Relaxed structures: Fd-3m LuIr2(100) on Cmc21 Ca3Ti2O7(100)

1 cell of LuIr2(100) on 1 of Ca3Ti2O7(100), with [01-1] along [010]; the film is strained by +3.5% and +2.8% in the plane and −3.4% along its normal. The learned potential PET-MAD placed the film on the substrate, for up to three pairs of terminations. DFT then relaxed up to 6 Å on each side of the interface, with the rest of the substrate held and the rest of the film rigid, and the same atoms of each slab alone.

The interface (12 Ca, 14 Ir, 7 Lu, 28 O and 8 Ti atoms), relaxed in r2SCAN+rVV10:
69
Lattice="5.3996 0 0 0 5.4357 0 0 0 44.8" pbc="T T F"
O 3.705 0.065 6.923
O 1.698 2.784 6.923
Ca 1.457 0.459 7.134
Ca 3.951 3.181 7.135
O 5.151 1.801 8.546
O 0.252 4.52 8.547
Ti 4.054 0.261 8.779
Ti 1.35 2.978 8.777
O 2.455 1.294 9.079
O 2.946 4.013 9.08
Ca 1.363 0.009 10.742
O 4.432 0.291 10.726
Ca 4.04 2.73 10.742
O 0.969 3.008 10.727
O 2.491 1.343 12.351
O 2.909 4.061 12.351
Ti 4.052 0.228 12.646
Ti 1.348 2.946 12.646
O 5.189 1.768 12.883
O 0.211 4.486 12.883
Ca 1.393 0.407 14.357
Ca 4.006 3.125 14.357
O 3.713 0.103 14.552
O 1.687 2.821 14.552
O 1.013 0.103 16.585
O 4.387 2.821 16.585
Ca 4.093 0.407 16.779
Ca 1.306 3.125 16.779
O 2.489 1.768 18.253
O 2.911 4.486 18.253
Ti 1.352 0.228 18.491
Ti 4.048 2.946 18.491
O 5.191 1.343 18.786
O 0.209 4.061 18.786
Ca 4.073 0.03 20.433
O 1.744 0.305 20.418
Ca 1.317 2.696 20.391
O 3.648 2.995 20.447
O 0.246 4.011 21.975
O 5.21 1.362 22.128
Ti 1.335 0.185 22.314
Ti 4.029 2.998 22.321
O 2.984 4.537 22.596
O 2.532 1.762 22.661
Ca 4.068 0.582 24.145
Ca 1.31 3.025 24.094
O 0.905 5.342 24.13
O 4.388 2.961 24.387
Ir 1.64 5.351 25.992
Lu 4.23 3.601 26.424
Ir 3.047 1.269 27.533
Ir 0.407 1.403 27.589
Lu 1.622 3.941 28.364
Ir 4.411 0.014 29.288
Ir 4.379 2.761 29.321
Lu 1.715 1.316 30.203
Ir 0.34 4.112 31.104
Ir 2.98 4.113 31.053
Lu 4.407 1.402 32.005
Ir 1.708 0.042 32.903
Ir 1.7 2.756 32.894
Lu 4.332 4.117 33.803
Ir 0.362 1.4 34.747
Ir 3.074 1.402 34.697
Lu 1.556 4.116 35.524
Ir 4.368 2.84 36.459
Ir 4.364 5.388 36.45
Lu 1.694 1.398 37.294
Ir 2.607 4.106 37.887

The slab of Cmc21 Ca3Ti2O7(100) alone (12 Ca, 28 O and 8 Ti atoms), relaxed in r2SCAN+rVV10:
48
Lattice="5.3996 0 0 0 5.4357 0 0 0 30.72" pbc="T T F"
O 3.705 0.065 6.716
O 1.698 2.784 6.715
Ca 1.457 0.459 6.927
Ca 3.951 3.181 6.928
O 5.151 1.801 8.338
O 0.252 4.52 8.339
Ti 4.054 0.261 8.571
Ti 1.35 2.978 8.57
O 2.455 1.294 8.872
O 2.946 4.013 8.873
Ca 1.363 0.009 10.534
O 4.432 0.291 10.519
Ca 4.04 2.73 10.535
O 0.969 3.008 10.52
O 2.491 1.343 12.143
O 2.909 4.061 12.143
Ti 4.052 0.228 12.438
Ti 1.348 2.946 12.438
O 5.189 1.768 12.676
O 0.211 4.486 12.676
Ca 1.393 0.407 14.15
Ca 4.006 3.125 14.15
O 3.713 0.103 14.344
O 1.687 2.821 14.344
O 1.013 0.103 16.377
O 4.387 2.821 16.377
Ca 4.093 0.407 16.572
Ca 1.306 3.125 16.572
O 2.489 1.768 18.046
O 2.911 4.486 18.046
Ti 1.352 0.228 18.283
Ti 4.048 2.946 18.283
O 5.191 1.343 18.578
O 0.209 4.061 18.578
Ca 4.064 0.003 20.188
O 1.734 0.29 20.208
Ca 1.335 2.721 20.188
O 3.664 3.008 20.208
O 5.15 1.293 21.845
O 0.247 4.011 21.845
Ti 1.352 0.264 22.153
Ti 4.047 2.982 22.153
O 2.442 1.813 22.388
O 2.954 4.53 22.388
Ca 4.15 0.467 23.797
Ca 1.248 3.186 23.798
O 0.996 0.065 24.009
O 4.401 2.783 24.009

The strained slab of Fd-3m LuIr2(100) alone (14 Ir and 7 Lu atoms), relaxed in r2SCAN+rVV10:
21
Lattice="5.3996 0 0 0 5.4357 0 0 0 25.6" pbc="T T F"
Ir 1.663 5.069 6.907
Lu 4.357 4.114 7.476
Ir 0.374 1.345 8.361
Ir 2.946 1.351 8.366
Lu 1.656 3.959 9.25
Ir 4.362 2.826 10.001
Ir 4.363 0.048 10.088
Lu 1.666 1.299 10.991
Ir 0.27 4.099 11.943
Ir 3.025 4.097 11.917
Lu 4.374 1.389 12.795
Ir 1.674 0.028 13.693
Ir 1.667 2.742 13.685
Lu 4.299 4.103 14.594
Ir 0.329 1.387 15.537
Ir 3.041 1.389 15.487
Lu 1.523 4.103 16.314
Ir 4.335 2.826 17.249
Ir 4.331 5.374 17.241
Lu 1.661 1.385 18.085
Ir 2.574 4.093 18.678

The interface (12 Ca, 14 Ir, 7 Lu, 28 O and 8 Ti atoms), relaxed in r2SCAN+rVV10:
69
Lattice="5.3996 0 0 0 5.4357 0 0 0 44.8" pbc="T T F"
O 3.705 0.065 7.036
O 1.698 2.784 7.036
Ca 1.457 0.459 7.247
Ca 3.951 3.181 7.248
O 5.151 1.801 8.659
O 0.252 4.52 8.659
Ti 4.054 0.261 8.891
Ti 1.35 2.978 8.89
O 2.455 1.294 9.192
O 2.946 4.013 9.193
O 4.432 0.291 10.839
O 0.969 3.008 10.84
Ca 1.363 0.009 10.854
Ca 4.04 2.73 10.855
O 2.491 1.343 12.463
O 2.909 4.061 12.463
Ti 4.052 0.228 12.758
Ti 1.348 2.946 12.758
O 5.189 1.768 12.996
O 0.211 4.486 12.996
Ca 1.393 0.407 14.47
Ca 4.006 3.125 14.47
O 3.713 0.103 14.664
O 1.687 2.821 14.664
O 1.013 0.103 16.697
O 4.387 2.821 16.697
Ca 4.093 0.407 16.892
Ca 1.306 3.125 16.892
O 2.489 1.768 18.366
O 2.911 4.486 18.366
Ti 1.352 0.228 18.604
Ti 4.048 2.946 18.604
O 5.191 1.343 18.898
O 0.209 4.061 18.898
O 1.752 0.291 20.543
Ca 1.337 2.734 20.533
O 3.664 3.015 20.511
Ca 4.077 5.425 20.519
O 5.172 1.289 22.139
O 0.244 4.058 22.164
Ti 1.337 0.242 22.4
Ti 4.054 2.975 22.5
O 2.449 1.781 22.727
O 2.913 4.514 22.748
Ca 4.036 0.489 24.186
O 4.473 2.761 24.241
Ca 1.316 3.143 24.241
O 0.982 0.129 24.46
Lu 1.147 0.3 26.51
Ir 2.495 2.944 27.26
Ir 4.988 2.915 27.333
Lu 3.824 0.222 28.327
Ir 1.104 4.323 28.985
Ir 1.115 1.619 29.05
Lu 3.81 2.933 29.996
Ir 2.456 0.204 30.861
Ir 5.184 0.215 30.873
Lu 1.116 2.93 31.759
Ir 3.809 4.284 32.648
Ir 3.817 1.57 32.657
Lu 1.116 0.209 33.563
Ir 2.479 2.932 34.464
Ir 5.138 2.938 34.466
Lu 3.819 0.215 35.36
Ir 1.11 1.605 36.245
Ir 1.114 4.251 36.257
Lu 3.813 2.936 37.182
Ir 2.592 0.213 37.827
Ir 5.032 0.211 37.837

The strained slab of Fd-3m LuIr2(100) alone (14 Ir and 7 Lu atoms), relaxed in r2SCAN+rVV10:
21
Lattice="5.3996 0 0 0 5.4357 0 0 0 25.6" pbc="T T F"
Lu 1.132 5.179 7.15
Ir 2.601 2.947 7.953
Ir 5.062 2.95 7.955
Lu 3.832 0.167 8.925
Ir 1.131 1.369 9.439
Ir 1.135 4.142 9.77
Lu 3.835 2.933 10.618
Ir 2.465 0.274 11.477
Ir 5.196 0.268 11.475
Lu 1.136 2.963 12.375
Ir 3.836 1.603 13.273
Ir 3.829 4.317 13.265
Lu 1.135 0.241 14.179
Ir 2.498 2.965 15.081
Ir 5.157 2.97 15.083
Lu 3.838 0.247 15.977
Ir 1.129 1.638 16.862
Ir 1.133 4.283 16.874
Lu 3.833 2.969 17.799
Ir 2.612 0.246 18.443
Ir 5.052 0.244 18.454

The interface (12 Ca, 14 Ir, 7 Lu, 28 O and 8 Ti atoms), relaxed in r2SCAN+rVV10:
69
Lattice="5.3996 0 0 0 5.4357 0 0 0 44.8" pbc="T T F"
O 3.705 0.065 7.055
O 1.698 2.784 7.055
Ca 1.457 0.459 7.266
Ca 3.951 3.181 7.267
O 5.151 1.801 8.677
O 0.252 4.52 8.678
Ti 4.054 0.261 8.91
Ti 1.35 2.978 8.909
O 2.455 1.294 9.211
O 2.946 4.013 9.212
Ca 1.363 0.009 10.873
O 4.432 0.291 10.858
Ca 4.04 2.73 10.874
O 0.969 3.008 10.859
O 2.491 1.343 12.482
O 2.909 4.061 12.482
Ti 4.052 0.228 12.777
Ti 1.348 2.946 12.777
O 5.189 1.768 13.015
O 0.211 4.486 13.015
Ca 1.393 0.407 14.489
Ca 4.006 3.125 14.489
O 3.713 0.103 14.683
O 1.687 2.821 14.683
O 1.013 0.103 16.716
O 4.387 2.821 16.716
Ca 4.093 0.407 16.911
Ca 1.306 3.125 16.911
O 2.489 1.768 18.385
O 2.911 4.486 18.385
Ti 1.352 0.228 18.622
Ti 4.048 2.946 18.622
O 5.191 1.343 18.917
O 0.209 4.061 18.917
Ca 1.329 2.715 20.509
O 3.654 3.01 20.549
Ca 4.073 0.005 20.555
O 1.743 0.298 20.567
O 0.232 4.065 22.124
O 5.205 1.327 22.188
Ti 1.327 0.23 22.462
Ti 4.051 2.948 22.451
O 2.523 1.724 22.733
O 2.912 4.487 22.764
Ca 1.332 3.152 24.036
Ca 3.978 0.447 24.282
O 4.475 2.822 24.286
O 0.945 0.08 24.506
Ir 4.663 2.838 26.285
Lu 0.919 0.106 26.732
Ir 1.83 2.803 26.707
Ir 3.584 1.369 28.024
Ir 3.576 4.225 28.055
Lu 0.711 2.828 29.047
Ir 2.196 0.116 29.896
Ir 4.849 0.113 29.924
Lu 3.466 2.828 30.782
Ir 0.834 1.466 31.683
Ir 0.827 4.18 31.675
Lu 3.531 0.108 32.575
Ir 2.182 2.838 33.483
Ir 4.875 2.828 33.482
Lu 0.833 0.108 34.348
Ir 3.526 1.442 35.281
Ir 3.535 4.195 35.3
Lu 0.826 2.824 36.047
Ir 2.054 0.104 37.02
Ir 5.007 0.115 37.018
Lu 3.524 2.802 37.755

The strained slab of Fd-3m LuIr2(100) alone (14 Ir and 7 Lu atoms), relaxed in r2SCAN+rVV10:
21
Lattice="5.3996 0 0 0 5.4357 0 0 0 25.6" pbc="T T F"
Ir 2.031 2.89 7.147
Ir 4.93 2.888 7.152
Lu 0.782 0.17 7.777
Ir 3.478 1.505 8.769
Ir 3.481 4.271 8.77
Lu 0.784 2.887 9.621
Ir 2.072 0.169 10.5
Ir 4.885 0.174 10.502
Lu 3.484 2.889 11.41
Ir 0.78 4.24 12.346
Ir 0.787 1.526 12.354
Lu 3.483 0.168 13.245
Ir 2.135 2.898 14.154
Ir 4.828 2.887 14.153
Lu 0.786 0.168 15.019
Ir 3.479 1.502 15.951
Ir 3.488 4.255 15.97
Lu 0.779 2.884 16.718
Ir 2.006 0.164 17.691
Ir 4.96 0.175 17.688
Lu 3.477 2.862 18.426
